Relaxed point defects in Ga2BiP (I-42d)

Each is one defect in a periodic cell, named by the atoms that it adds and removes. Nearby atoms may have rearranged, and its site needn't be the most stable one. Unless it was free, the lattice is the bulk crystal's, which may come from another functional.

Si in place of one P atom (Bi32Ga64P31Si, charge -1), relaxed in r2SCAN:
128
Lattice="0 -11.8051 -11.6255 -11.8051 0 -11.6255 11.8051 0 -11.6255" pbc="T T T"
Bi -0.026 -8.876 -31.958
Ga -1.483 -10.681 -30.524
P 0.004 -5.912 -29.052
P 5.893 -11.803 -29.05
Bi 2.95 -8.856 -29.048
Ga -4.685 -10.319 -27.616
Ga 1.128 -10.281 -27.613
Ga -1.192 -7.406 -27.616
Bi 2.923 -11.778 -26.188
P -5.891 -8.863 -26.151
P 5.899 -8.855 -26.143
P 0.007 -8.822 -26.113
P -0.001 -2.954 -26.147
Ga 4.394 -10.051 -24.714
Ga -7.386 -10.043 -24.708
Ga -1.498 -10.044 -24.718
Ga -4.408 -7.666 -24.71
Ga 1.487 -7.643 -24.683
Ga -1.499 -4.144 -24.71
Bi 5.886 -11.801 -23.274
Bi -0.003 -5.889 -23.252
P -8.851 -8.854 -23.244
P -2.949 -8.854 -23.238
P 8.851 -8.855 -23.239
P 2.951 -8.85 -23.231
P -2.957 -2.952 -23.242
P 2.951 -2.951 -23.24
Ga -10.045 -10.331 -21.792
Ga -4.144 -10.339 -21.801
Ga 1.758 -10.346 -21.801
Ga 7.641 -10.345 -21.818
Ga -7.661 -7.363 -21.806
Ga -1.763 -7.359 -21.8
Ga 4.141 -7.362 -21.791
Ga -4.146 -4.442 -21.804
Ga 1.747 -4.426 -21.791
Ga -1.763 -1.474 -21.791
P 8.821 -11.804 -20.366
Bi -5.903 -8.85 -20.352
Bi -0.002 -8.852 -20.353
Bi 5.906 -8.846 -20.347
P -8.859 -5.911 -20.337
P -2.949 -5.896 -20.335
P 2.947 -5.897 -20.333
P 8.855 -5.905 -20.335
Bi 5.894 -2.958 -20.348
Bi 0.02 -2.931 -20.332
Ga -7.374 -10.608 -18.894
Ga -1.465 -10.615 -18.892
Ga 4.45 -10.619 -18.893
Ga -10.34 -7.117 -18.894
Ga -4.439 -7.086 -18.898
Ga 1.457 -7.085 -18.891
Ga 7.37 -7.086 -18.876
Ga -7.371 -4.722 -18.897
Ga -1.468 -4.691 -18.893
Ga 4.433 -4.719 -18.874
Ga -4.434 -1.2 -18.895
Ga 1.48 -1.125 -18.899
Bi 2.954 -8.852 -17.455
Bi 8.864 -8.861 -17.481
Bi 2.941 -2.941 -17.479
Bi -2.953 -8.85 -17.448
P -5.905 -5.904 -17.428
P -0.006 -5.894 -17.425
P 5.902 -5.903 -17.423
Bi -2.952 -2.949 -17.421
P -5.895 -0.004 -17.425
Si -0.002 -0.001 -17.414
Ga -4.718 -10.314 -15.987
Ga 1.192 -10.311 -15.988
Ga -7.087 -7.395 -15.994
Ga -1.192 -7.385 -15.984
Ga 4.721 -7.399 -15.984
Ga -10.616 -4.419 -15.986
Ga -4.721 -4.412 -15.996
Ga 1.192 -4.399 -15.991
Ga 7.084 -4.406 -15.984
Ga -7.088 -1.491 -15.988
Ga -1.129 -1.526 -15.986
Ga 4.684 -1.485 -15.988
Bi 2.951 -5.903 -14.554
Bi 8.851 -5.904 -14.554
Bi -2.925 -0.028 -14.565
P -0.001 -8.851 -14.521
Bi -8.849 -5.905 -14.541
Bi -2.961 -5.9 -14.54
P -5.901 -2.951 -14.518
P -0.007 -2.985 -14.486
P 5.891 -2.943 -14.525
Ga -1.489 -10.047 -13.078
Ga -4.414 -7.666 -13.081
Ga 1.495 -7.661 -13.084
Ga -1.49 -4.162 -13.058
Ga -7.395 -4.139 -13.083
Ga 4.406 -4.14 -13.085
Ga -10.32 -1.758 -13.078
Ga -4.398 -1.753 -13.09
Ga 1.497 -1.762 -13.091
Ga 7.383 -1.763 -13.08
Bi -5.904 -5.901 -11.634
Bi 0 -5.915 -11.626
Bi 5.902 -5.902 -11.647
P -2.954 -2.953 -11.607
P 2.948 -2.953 -11.612
Bi -5.888 -0.002 -11.649
Bi 0 0.001 -11.647
Ga -1.75 -7.378 -10.165
Ga -4.144 -4.439 -10.166
Ga 1.761 -4.446 -10.174
Ga -7.644 -1.459 -10.194
Ga -1.76 -1.457 -10.177
Ga 4.142 -1.465 -10.175
Bi -0.002 -2.953 -8.728
Bi 5.898 -2.957 -8.725
P -8.824 -0.002 -8.741
P -2.955 0.001 -8.708
P 2.953 0 -8.708
Ga -1.46 -4.721 -7.266
Ga -4.452 -1.186 -7.268
Ga 1.461 -1.19 -7.268
Bi -2.955 -2.951 -5.829
Bi 2.951 -2.954 -5.823
P -0.001 0 -5.798
Ga -1.194 -1.492 -4.361
Bi -2.956 0 -2.915
Bi 2.952 -0.001 -2.916
Bi -0.002 0 -0.001

Si in place of one P atom (Bi32Ga64P31Si, charge +1), relaxed in r2SCAN:
128
Lattice="0 -11.8051 -11.6255 -11.8051 0 -11.6255 11.8051 0 -11.6255" pbc="T T T"
Ga -1.495 -10.668 -30.529
P -5.892 -11.801 -29.066
Bi 2.933 -8.885 -29.063
P -0.004 -5.922 -29.062
Ga -4.695 -10.316 -27.616
Ga 1.141 -10.324 -27.557
Ga -1.2 -7.408 -27.618
Bi 2.949 -11.803 -26.174
P -5.894 -8.858 -26.155
P -0.004 -8.834 -26.122
Ga -7.384 -10.048 -24.709
Ga -1.493 -10.042 -24.687
Ga 4.418 -10.041 -24.708
Ga -4.412 -7.666 -24.705
Ga 1.485 -7.643 -24.682
Ga -1.488 -4.147 -24.717
P -8.853 -8.857 -23.251
Bi -0.007 -5.892 -23.258
P -2.952 -2.96 -23.254
P -2.954 -8.851 -23.23
P 2.953 -8.856 -23.249
Ga -10.051 -10.337 -21.796
Ga -4.145 -10.343 -21.792
Ga 1.762 -10.338 -21.796
Ga 7.643 -10.333 -21.834
Ga -7.664 -7.376 -21.8
Ga -1.76 -7.36 -21.79
Ga 4.142 -7.368 -21.798
Ga -4.139 -4.438 -21.799
Ga 1.764 -4.427 -21.805
Ga -1.755 -1.477 -21.801
P 8.827 -11.795 -20.392
Bi -5.905 -8.855 -20.351
Bi 0.003 -8.85 -20.353
Bi 11.772 -8.869 -20.36
Bi 5.906 -8.849 -20.363
Bi -5.898 -2.958 -20.353
Bi 0.028 -2.943 -20.358
P -8.857 -5.921 -20.337
P -2.946 -5.891 -20.333
P 2.953 -5.899 -20.35
Ga -7.383 -10.629 -18.895
Ga -1.463 -10.617 -18.896
Ga 4.443 -10.614 -18.897
Ga -10.348 -7.126 -18.893
Ga -4.428 -7.094 -18.895
Ga 1.468 -7.083 -18.89
Ga 7.367 -7.086 -18.884
Ga -7.379 -4.718 -18.898
Ga -1.456 -4.688 -18.888
Ga 4.433 -4.72 -18.881
Ga -4.419 -1.184 -18.897
Ga 1.492 -1.147 -18.9
Bi -2.948 -8.857 -17.452
Bi 2.959 -8.851 -17.458
Bi 8.855 -8.858 -17.489
P -5.905 -5.906 -17.451
Bi 2.949 -2.95 -17.481
Si -0.003 -0.004 -17.452
P 0.003 -5.892 -17.43
P 5.9 -5.906 -17.435
Bi -2.928 -2.925 -17.435
P 5.896 -0.011 -17.439
Ga -4.713 -10.328 -15.998
Ga 1.195 -10.321 -15.995
Ga -7.099 -7.385 -15.996
Ga -1.184 -7.388 -15.992
Ga 4.718 -7.391 -15.982
Ga -10.621 -4.426 -15.999
Ga -4.709 -4.426 -15.998
Ga 1.198 -4.403 -15.987
Ga 7.088 -4.42 -15.986
Ga -7.088 -1.481 -16
Ga 4.7 -1.493 -15.989
Ga -1.142 -1.486 -15.926
P -5.913 -8.857 -14.55
Bi -8.859 -5.91 -14.557
Bi -2.947 -5.9 -14.557
Bi 2.954 -5.902 -14.551
Bi 8.852 -5.909 -14.554
P -5.891 -2.953 -14.55
P 0.007 -8.855 -14.536
P 0.007 -2.974 -14.492
P 5.897 -2.954 -14.529
Bi -2.947 -0.007 -14.542
Ga -1.482 -10.049 -13.092
Ga -4.429 -7.663 -13.102
Ga 1.491 -7.667 -13.087
Ga -1.486 -4.166 -13.054
Ga -7.377 -4.147 -13.1
Ga 4.415 -4.147 -13.076
Ga -10.321 -1.765 -13.095
Ga -4.419 -1.768 -13.083
Ga 1.499 -1.765 -13.063
Ga 7.387 -1.765 -13.085
Bi -5.901 -5.905 -11.653
Bi -5.885 -0.002 -11.654
Bi 5.887 -0.005 -11.659
P -2.96 -8.851 -11.649
Bi 0.007 -5.919 -11.633
Bi 5.905 -5.907 -11.641
P -8.848 -2.962 -11.647
P -2.952 -2.952 -11.623
P 2.955 -2.962 -11.605
Bi 0.003 -0.002 -11.638
Ga -1.771 -7.382 -10.182
Ga 1.759 -4.451 -10.165
Ga -4.145 -4.436 -10.173
Ga -7.646 -1.478 -10.206
Ga -1.759 -1.47 -10.171
Ga 4.149 -1.467 -10.169
P -8.827 -0.016 -8.761
P -2.954 -5.908 -8.727
Bi -5.906 -2.96 -8.735
Bi -0.001 -2.959 -8.729
P -2.949 -0.005 -8.714
P 2.955 0.001 -8.716
Ga -1.469 -4.726 -7.269
Ga -4.438 -1.196 -7.271
Ga 1.467 -1.193 -7.272
Bi -2.954 -2.96 -5.833
Bi 2.951 -2.954 -5.828
P 0.002 -0.003 -5.812
Ga -1.192 -1.49 -4.371
P -0.002 -2.957 -2.915
Bi -2.952 -0.007 -2.928
Bi 2.955 -0.001 -2.927
Bi 0.002 -0.005 -0.024

Si in place of one P atom (Bi32Ga64P31Si, atomic moments summing to 0.7 μB), relaxed in r2SCAN:
128
Lattice="0 -11.8051 -11.6255 -11.8051 0 -11.6255 11.8051 0 -11.6255" pbc="T T T"
Ga -1.487 -10.677 -30.526
Bi 2.937 -8.871 -29.06
P -0.001 -5.92 -29.057
Ga -4.686 -10.316 -27.619
Ga 1.133 -10.303 -27.587
Ga -1.199 -7.412 -27.621
Bi 2.933 -11.793 -26.184
P -5.891 -8.862 -26.153
P 5.892 -8.857 -26.162
P -0.002 -2.955 -26.155
P -0.001 -8.83 -26.12
Ga 4.402 -10.051 -24.714
Ga -7.387 -10.044 -24.709
Ga -1.504 -10.041 -24.707
Ga -4.411 -7.666 -24.707
Ga 1.477 -7.645 -24.68
Ga -1.498 -4.145 -24.715
P 8.847 -8.855 -23.254
Bi -0.006 -5.886 -23.256
P 2.953 -2.958 -23.254
P -8.854 -8.858 -23.246
P -2.955 -8.852 -23.231
P 2.95 -8.854 -23.242
P -2.954 -2.956 -23.246
Ga -10.051 -10.333 -21.789
Ga -4.15 -10.342 -21.795
Ga 1.756 -10.343 -21.8
Ga 7.644 -10.344 -21.822
Ga -7.664 -7.371 -21.804
Ga -1.761 -7.356 -21.797
Ga 4.142 -7.369 -21.792
Ga -4.144 -4.44 -21.801
Ga 1.749 -4.423 -21.793
Ga -1.758 -1.477 -21.79
P 8.825 -11.802 -20.376
Bi -5.909 -8.856 -20.353
Bi 0 -8.85 -20.355
Bi 5.91 -8.848 -20.352
Bi 5.89 -2.959 -20.353
Bi 11.776 -8.876 -20.344
P -8.859 -5.918 -20.338
P -2.946 -5.891 -20.336
P 2.951 -5.896 -20.344
P 8.851 -5.91 -20.345
Bi 0.023 -2.934 -20.343
Ga -7.384 -10.621 -18.892
Ga -1.463 -10.617 -18.897
Ga 4.449 -10.618 -18.896
Ga -10.348 -7.123 -18.898
Ga -4.435 -7.089 -18.903
Ga 1.462 -7.081 -18.894
Ga 7.372 -7.087 -18.873
Ga -7.375 -4.722 -18.901
Ga -1.459 -4.688 -18.893
Ga 4.428 -4.72 -18.871
Ga -4.426 -1.192 -18.895
Ga 1.483 -1.132 -18.901
Bi -2.952 -8.854 -17.454
Bi 2.957 -8.851 -17.461
Bi 8.861 -8.863 -17.487
Bi 2.942 -2.944 -17.484
P -5.905 -5.907 -17.443
P -0.002 -5.894 -17.428
P 5.9 -5.906 -17.427
Bi -2.939 -2.938 -17.434
P -5.892 0 -17.432
Si -0.004 -0.005 -17.431
P 5.89 -0.008 -17.431
Ga -4.718 -10.324 -15.995
Ga 1.197 -10.316 -15.993
Ga -7.097 -7.392 -16.001
Ga -1.187 -7.388 -15.989
Ga 4.719 -7.397 -15.982
Ga -10.621 -4.424 -15.994
Ga -4.713 -4.417 -16.005
Ga 1.199 -4.399 -15.996
Ga 7.085 -4.413 -15.985
Ga -7.089 -1.485 -15.994
Ga -1.135 -1.511 -15.957
Ga 4.685 -1.493 -15.99
Bi -8.858 -5.91 -14.55
Bi -2.952 -5.899 -14.551
Bi 2.952 -5.903 -14.555
Bi 8.851 -5.91 -14.557
Bi -2.935 -0.018 -14.56
P 0.003 -8.856 -14.528
P -5.893 -2.952 -14.537
P 0.005 -2.981 -14.492
P 5.893 -2.948 -14.528
Ga -1.485 -10.05 -13.082
Ga -4.422 -7.667 -13.092
Ga 1.494 -7.665 -13.085
Ga -1.481 -4.163 -13.056
Ga -7.387 -4.141 -13.094
Ga 4.41 -4.146 -13.083
Ga -10.322 -1.76 -13.082
Ga -4.406 -1.756 -13.09
Ga 1.502 -1.767 -13.077
Ga 7.386 -1.766 -13.082
Bi -5.89 -0.002 -11.653
Bi 0 -0.001 -11.65
Bi 5.889 -0.002 -11.655
Bi -5.904 -5.903 -11.644
Bi 0.004 -5.922 -11.628
Bi 5.903 -5.906 -11.644
P -2.954 -2.955 -11.618
P 2.954 -2.961 -11.606
Ga -1.756 -7.386 -10.169
Ga 1.759 -4.452 -10.17
Ga -4.147 -4.435 -10.166
Ga -7.65 -1.464 -10.201
Ga -1.756 -1.466 -10.179
Ga 4.149 -1.467 -10.173
P -8.827 -0.008 -8.751
Bi -0.003 -2.961 -8.73
Bi 5.904 -2.958 -8.727
P -2.951 -0.004 -8.715
P 2.955 0 -8.714
Ga -1.466 -4.729 -7.267
Ga -4.45 -1.191 -7.273
Ga 1.462 -1.193 -7.274
Bi -2.957 -2.958 -5.835
Bi 2.951 -2.955 -5.828
P 0 -0.004 -5.805
Ga -1.197 -1.493 -4.366
Bi -2.955 -0.005 -2.921
Bi 2.953 -0.002 -2.921
Bi -0.001 -0.003 -0.007

One interstitial H atom (Bi12Ga24HP12, charge +1), loosely relaxed in r2SCAN:
49
Lattice="8.8538 2.9513 5.8128 2.9513 8.8538 -5.8128 -2.9513 8.8538 5.8128" pbc="T T T"
Bi 2.966 11.851 -2.982
Bi 2.954 5.932 -2.929
Ga 4.507 7.671 -1.551
Ga 1.447 10.137 -1.574
Ga 1.524 4.152 -1.473
Ga 7.409 10.054 -1.479
Ga 4.405 13.484 -1.372
P 3.084 9.052 -0.216
P 2.967 2.971 0.013
Bi 5.892 5.931 0.005
Bi 0.011 11.819 -0.003
Bi 5.916 11.755 0.029
Bi 11.79 11.816 0.009
P 2.954 14.756 0.023
H 2.412 7.976 0.409
Ga 1.78 1.47 1.426
Ga 7.683 7.388 1.431
Ga 10.026 10.347 1.446
Ga 7.65 13.273 1.436
Ga 4.171 16.231 1.431
Ga 4.142 4.441 1.451
Ga 4.166 10.339 1.513
Ga 1.764 13.281 1.461
Ga 1.375 7.039 1.878
Bi 5.916 2.982 2.901
P 8.862 5.929 2.919
Bi 5.925 8.84 2.915
P 2.953 11.816 2.928
P 8.831 11.807 2.9
Bi 5.908 14.757 2.899
P 3.01 17.727 2.863
P 2.973 5.811 3.025
Bi -0.073 8.948 3.008
Ga 7.384 4.73 4.356
Ga -1.498 7.077 4.394
Ga 4.445 7.107 4.38
Ga 1.524 10.643 4.41
Ga 7.343 10.669 4.362
Ga 4.425 13.02 4.363
Ga 7.373 16.513 4.356
P 5.896 5.89 5.823
Bi 8.787 8.825 5.754
Bi 2.979 8.858 5.825
P 5.887 11.828 5.836
P 5.915 17.72 5.809
Ga 7.046 7.387 7.249
Ga 7.076 13.321 7.241
Ga 4.72 10.338 7.281
P 5.9 8.856 8.736

One interstitial H atom (Bi12Ga24HP12, charge -1), loosely relaxed in r2SCAN:
49
Lattice="8.8538 2.9513 5.8128 2.9513 8.8538 -5.8128 -2.9513 8.8538 5.8128" pbc="T T T"
P 5.923 8.851 -2.876
Bi 2.985 11.823 -2.903
Ga 4.421 7.658 -1.451
Ga 1.518 10.048 -1.453
Ga 1.504 4.154 -1.383
Ga 7.404 10.06 -1.448
Ga 4.454 13.577 -1.416
P 2.972 2.934 0.045
Bi 5.826 5.851 -0.002
Bi 0.033 5.951 0.012
P 2.975 8.857 0.027
Bi 5.916 11.803 0.037
Bi 0.108 11.858 -0.007
P 2.997 14.805 0.021
Bi 0.015 17.674 0.021
Ga 7.906 7.088 1.21
Ga 1.767 1.453 1.464
Ga 4.109 4.419 1.507
Ga 1.755 7.428 1.518
Ga 4.174 10.298 1.509
Ga 10.045 10.337 1.487
Ga 1.831 13.315 1.46
Ga 7.663 13.304 1.481
Ga 4.204 16.263 1.467
Bi 6.03 8.764 2.76
Bi -0.092 8.98 2.767
Bi 5.928 2.971 2.928
P 2.945 11.785 2.914
P 8.858 11.816 2.942
Bi 0.008 14.74 2.913
P 2.957 5.928 2.952
Bi 5.917 14.773 2.964
P 8.852 5.905 3.066
Ga -1.377 7.152 4.304
Ga 4.495 7.153 4.324
Ga 1.437 10.58 4.33
Ga 7.334 10.575 4.31
Ga 4.393 12.97 4.357
Ga 7.457 16.554 4.353
Ga 7.368 4.705 4.45
Bi 2.978 8.881 5.794
P 5.893 11.795 5.789
P 5.958 17.728 5.805
P 5.902 5.934 5.86
H 5.911 14.758 6.099
Ga 6.861 13.592 7.015
Ga 7.136 7.413 7.26
Ga 4.734 10.339 7.264
P 5.957 8.889 8.721

One interstitial H atom (Bi12Ga24HP12, atomic moments summing to 0.7 μB), loosely relaxed in r2SCAN:
49
Lattice="8.8538 2.9513 5.8128 2.9513 8.8538 -5.8128 -2.9513 8.8538 5.8128" pbc="T T T"
P 5.937 8.864 -2.867
Bi 2.966 11.83 -2.889
Ga 4.428 7.691 -1.454
Ga 1.524 10.023 -1.452
Ga 1.513 4.143 -1.391
Ga 7.415 10.081 -1.441
Ga 4.436 13.58 -1.411
P 2.974 2.942 0.047
Bi 0.032 5.915 0.023
Bi 5.823 5.858 -0.018
P 2.975 8.852 0.031
Bi 5.915 11.816 0.039
Bi 0.104 11.863 -0.036
P 2.979 14.813 0.011
Bi 0.029 17.705 0.023
Ga 7.929 7.13 1.231
Ga 1.833 13.308 1.449
Ga 1.775 1.465 1.478
Ga 4.103 4.43 1.506
Ga 1.749 7.421 1.505
Ga 4.184 10.301 1.494
Ga 10.089 10.354 1.49
Ga 7.663 13.292 1.5
Ga 4.196 16.265 1.466
Bi 6.005 8.732 2.776
Bi -0.081 8.989 2.764
Bi 5.925 2.985 2.917
P 2.949 11.78 2.903
P 8.867 11.804 2.946
Bi 0.036 14.73 2.927
P 2.936 5.924 2.95
Bi 5.912 14.776 2.977
P 8.862 5.894 3.055
Ga 4.473 7.112 4.335
Ga -1.403 7.165 4.304
Ga 1.436 10.598 4.331
Ga 7.375 10.552 4.316
Ga 7.357 4.712 4.44
Ga 4.395 12.962 4.352
Ga 7.445 16.572 4.352
Bi 2.979 8.88 5.774
P 5.889 11.77 5.768
P 5.976 17.752 5.816
P 5.889 5.921 5.871
H 5.902 14.762 6.087
Ga 6.871 13.545 7.027
Ga 7.112 7.404 7.269
Ga 4.72 10.335 7.259
P 5.947 8.897 8.717

Zn in place of one Ga atom (Bi32Ga63P32Zn, charge -1), relaxed in r2SCAN:
128
Lattice="0 -11.8051 -11.6255 -11.8051 0 -11.6255 11.8051 0 -11.6255" pbc="T T T"
Ga -1.436 -10.582 -30.558
P -0.005 -11.797 -29.061
P -0.008 -5.904 -29.053
P -5.912 -11.804 -29.047
Ga -4.708 -10.306 -27.626
Ga 1.191 -10.306 -27.629
Ga -1.202 -7.391 -27.618
Bi 2.945 -11.802 -26.174
P -0.006 -8.853 -26.151
Bi -8.866 -11.801 -26.131
P 5.892 -8.853 -26.15
Ga -7.388 -10.003 -24.715
Ga -1.496 -10.041 -24.707
Ga 4.407 -10.046 -24.705
Ga -4.417 -7.655 -24.707
Ga 1.477 -7.661 -24.707
Ga -1.499 -4.137 -24.703
Bi -5.925 -11.796 -23.261
Bi -0.005 -5.898 -23.257
Bi -11.758 -11.759 -23.173
P -2.958 -8.852 -23.237
P 2.943 -8.852 -23.238
P 8.857 -8.859 -23.241
P -2.959 -2.953 -23.232
P 2.932 -2.939 -23.236
Zn -9.89 -10.344 -21.805
Ga -4.159 -10.339 -21.8
Ga 1.752 -10.341 -21.8
Ga 7.666 -10.344 -21.801
Ga -7.676 -7.361 -21.82
Ga -1.767 -7.363 -21.798
Ga 4.136 -7.361 -21.799
Ga -4.145 -4.435 -21.794
Ga 1.75 -4.428 -21.792
Ga -1.757 -1.438 -21.831
Bi -11.749 -8.905 -20.442
Bi -5.925 -8.858 -20.352
Bi -0.007 -8.854 -20.351
Bi 5.899 -8.854 -20.358
Bi -0.014 -2.94 -20.351
P -2.959 -11.802 -20.336
P -2.959 -5.904 -20.328
P 2.943 -5.9 -20.332
P 8.849 -5.905 -20.344
P -2.95 0 -20.332
P 2.956 -0.008 -20.313
Ga -7.367 -10.651 -18.887
Ga -1.47 -10.616 -18.89
Ga 4.435 -10.612 -18.895
Ga -10.4 -7.109 -18.932
Ga -4.456 -7.098 -18.895
Ga 1.459 -7.093 -18.887
Ga 7.366 -7.09 -18.896
Ga -7.385 -4.718 -18.896
Ga -1.464 -4.714 -18.893
Ga 4.438 -4.709 -18.897
Ga -4.443 -1.182 -18.891
Ga 1.474 -1.186 -18.89
Bi -8.864 -8.85 -17.483
Bi 8.86 -8.859 -17.468
Bi -2.959 -8.853 -17.445
Bi 2.947 -8.856 -17.446
P -5.916 -5.902 -17.424
P -0.006 -5.906 -17.418
P 5.901 -5.9 -17.432
Bi -2.957 -2.951 -17.446
Bi 2.945 -2.956 -17.448
P 5.908 -0.007 -17.412
Ga -4.712 -10.323 -15.976
Ga 1.192 -10.322 -15.973
Ga -7.115 -7.399 -15.997
Ga -1.189 -7.403 -15.978
Ga 4.71 -7.382 -15.993
Ga -10.633 -4.413 -15.986
Ga -4.724 -4.413 -15.983
Ga 1.189 -4.413 -15.985
Ga 7.091 -4.412 -15.989
Ga -7.117 -1.474 -15.976
Ga -1.193 -1.475 -15.995
Ga 4.709 -1.496 -15.983
Bi -2.954 -11.803 -14.53
P 0 -8.861 -14.509
P 5.915 -8.843 -14.538
Bi -8.864 -5.9 -14.542
Bi -2.957 -5.905 -14.54
Bi 2.947 -5.897 -14.544
Bi 8.852 -5.9 -14.544
P 5.901 -2.954 -14.518
P 11.793 -2.951 -14.522
P -5.917 -2.947 -14.52
P -0.007 -2.946 -14.526
Bi -2.961 0.001 -14.542
Ga -1.462 -10.084 -13.05
Ga -4.417 -7.673 -13.078
Ga 1.503 -7.666 -13.081
Ga -7.411 -4.132 -13.073
Ga -1.489 -4.142 -13.078
Ga 4.412 -4.143 -13.078
Ga -4.432 -1.752 -13.075
Ga 1.485 -1.758 -13.087
Ga 7.39 -1.765 -13.079
Ga -10.381 -1.736 -13.046
P 2.963 -8.839 -11.631
Bi -5.909 -5.902 -11.642
Bi -0.011 -5.914 -11.636
Bi 5.906 -5.895 -11.629
P -2.96 -2.949 -11.617
P 2.945 -2.95 -11.616
Bi -0.006 0 -11.639
Bi 5.898 -0.001 -11.635
Ga -4.145 -4.442 -10.176
Ga 1.753 -4.446 -10.184
Ga -7.682 -1.459 -10.153
Ga -1.769 -1.462 -10.174
Ga 4.137 -1.463 -10.174
Ga -1.754 -7.396 -10.142
P 2.937 -5.907 -8.712
Bi -5.903 -2.955 -8.74
Bi -0.006 -2.955 -8.734
Bi 5.894 -2.95 -8.72
P 2.944 0.001 -8.708
Ga -1.472 -4.721 -7.274
Ga -4.447 -1.194 -7.269
Ga 1.452 -1.191 -7.268
Bi -2.953 -2.953 -5.831
Bi 2.941 -2.95 -5.82
P -0.006 0.001 -5.795
Ga -1.204 -1.489 -4.36

One interstitial H atom (Bi8Ga16HP8), relaxed in r2SCAN+rVV10 with the lattice free:
33
Lattice="5.8775 5.9194 -0.0176 5.8991 -5.9409 -0.0066 -17.641 0.0431 -11.4387" pbc="T T T"
P -8.875 -2.91 -11.434
Ga -10.061 1.462 -10.06
Ga -10.025 -4.435 -10.023
Ga -13.583 -1.48 -10.002
Ga -7.695 -1.409 -10.02
Bi -5.908 -2.94 -8.665
P -2.954 0.018 -8.592
P -8.856 0.054 -8.574
Bi -5.908 2.978 -8.616
Ga -4.448 -1.199 -7.185
Ga -1.457 1.24 -7.175
Ga -4.436 4.743 -7.173
Ga -7.383 1.242 -7.14
P 0.01 0.02 -5.753
Bi -2.987 -2.954 -5.73
P -5.923 -0.007 -5.749
Bi -2.946 2.996 -5.739
Ga -1.222 -1.44 -4.353
Ga -4.699 1.468 -4.354
Ga 1.241 1.414 -4.237
Ga -1.27 4.519 -4.239
P 0.027 -2.926 -3.018
Bi -2.962 0.014 -2.858
P -0.033 2.95 -2.927
Bi 3.066 0.133 -2.658
Ga 1.465 -1.779 -1.49
Ga 7.33 -1.818 -1.494
Ga 4.425 -4.145 -1.434
Ga 4.791 2.164 -1.103
H 5.849 2.972 -0.145
Bi 5.834 -0.114 -0.036
Bi -0.031 -0.005 -0.03
P 8.776 2.922 -0.038

One interstitial He atom (Bi16Ga32HeP16), relaxed in r2SCAN+rVV10 with the lattice free:
65
Lattice="-11.7571 0.0029 0 0.0029 -11.7721 0 17.6314 17.6538 11.5879" pbc="T T T"
Ga -7.604 -7.357 1.397
Ga -1.744 -7.342 1.415
Ga -4.123 -4.392 1.397
Ga 1.774 -4.411 1.415
Ga -7.617 -1.454 1.412
Ga -1.726 -1.458 1.419
Ga -4.113 1.476 1.412
Ga 1.754 1.478 1.419
He -5.863 -5.875 2.81
P -2.939 -5.885 2.866
P 2.97 -5.867 2.866
Bi -5.876 -2.908 2.877
Bi 0.017 -2.942 2.861
P -2.915 0.014 2.86
P 2.942 0.006 2.86
Bi -5.853 2.931 2.877
Bi 0.011 2.962 2.861
Ga -1.465 -4.691 4.302
Ga -4.388 -1.169 4.306
Ga 1.474 -1.18 4.307
Ga -1.446 1.2 4.307
Ga 4.416 1.189 4.306
Ga 1.492 4.711 4.302
Ga 4.379 -4.634 4.368
Ga -4.351 4.654 4.368
P 0.012 5.896 5.748
Bi -2.929 -2.935 5.754
Bi 2.924 -2.9 5.808
P 0.014 0.01 5.76
P 5.892 0.009 5.755
Bi -2.896 2.92 5.808
Bi 2.957 2.954 5.754
P 5.891 5.895 5.757
Ga 1.207 1.483 7.202
Ga 7.065 1.468 7.222
Ga 4.704 4.43 7.207
Ga 10.6 4.433 7.218
Ga 1.181 7.356 7.218
Ga 7.077 7.359 7.207
Ga 4.717 10.321 7.222
Ga 10.575 10.306 7.202
P 5.889 2.956 8.658
P 11.78 2.952 8.655
Bi 2.948 5.895 8.656
Bi 8.833 5.894 8.656
P 5.893 8.833 8.658
P 11.759 8.834 8.655
Bi 2.958 11.791 8.658
Bi 8.821 11.771 8.658
Ga 7.365 4.139 10.105
Ga 13.243 4.14 10.109
Ga 4.417 7.65 10.105
Ga 10.296 7.646 10.109
Ga 7.356 10.021 10.113
Ga 13.247 10.016 10.086
Ga 4.423 13.54 10.113
Ga 10.289 13.542 10.086
Bi 5.891 5.895 11.547
Bi 11.769 5.893 11.549
Bi 11.768 11.779 11.498
P 8.823 8.827 11.559
P 14.706 8.835 11.552
Bi 5.889 11.781 11.556
P 8.83 14.723 11.552
P 14.713 14.731 11.559
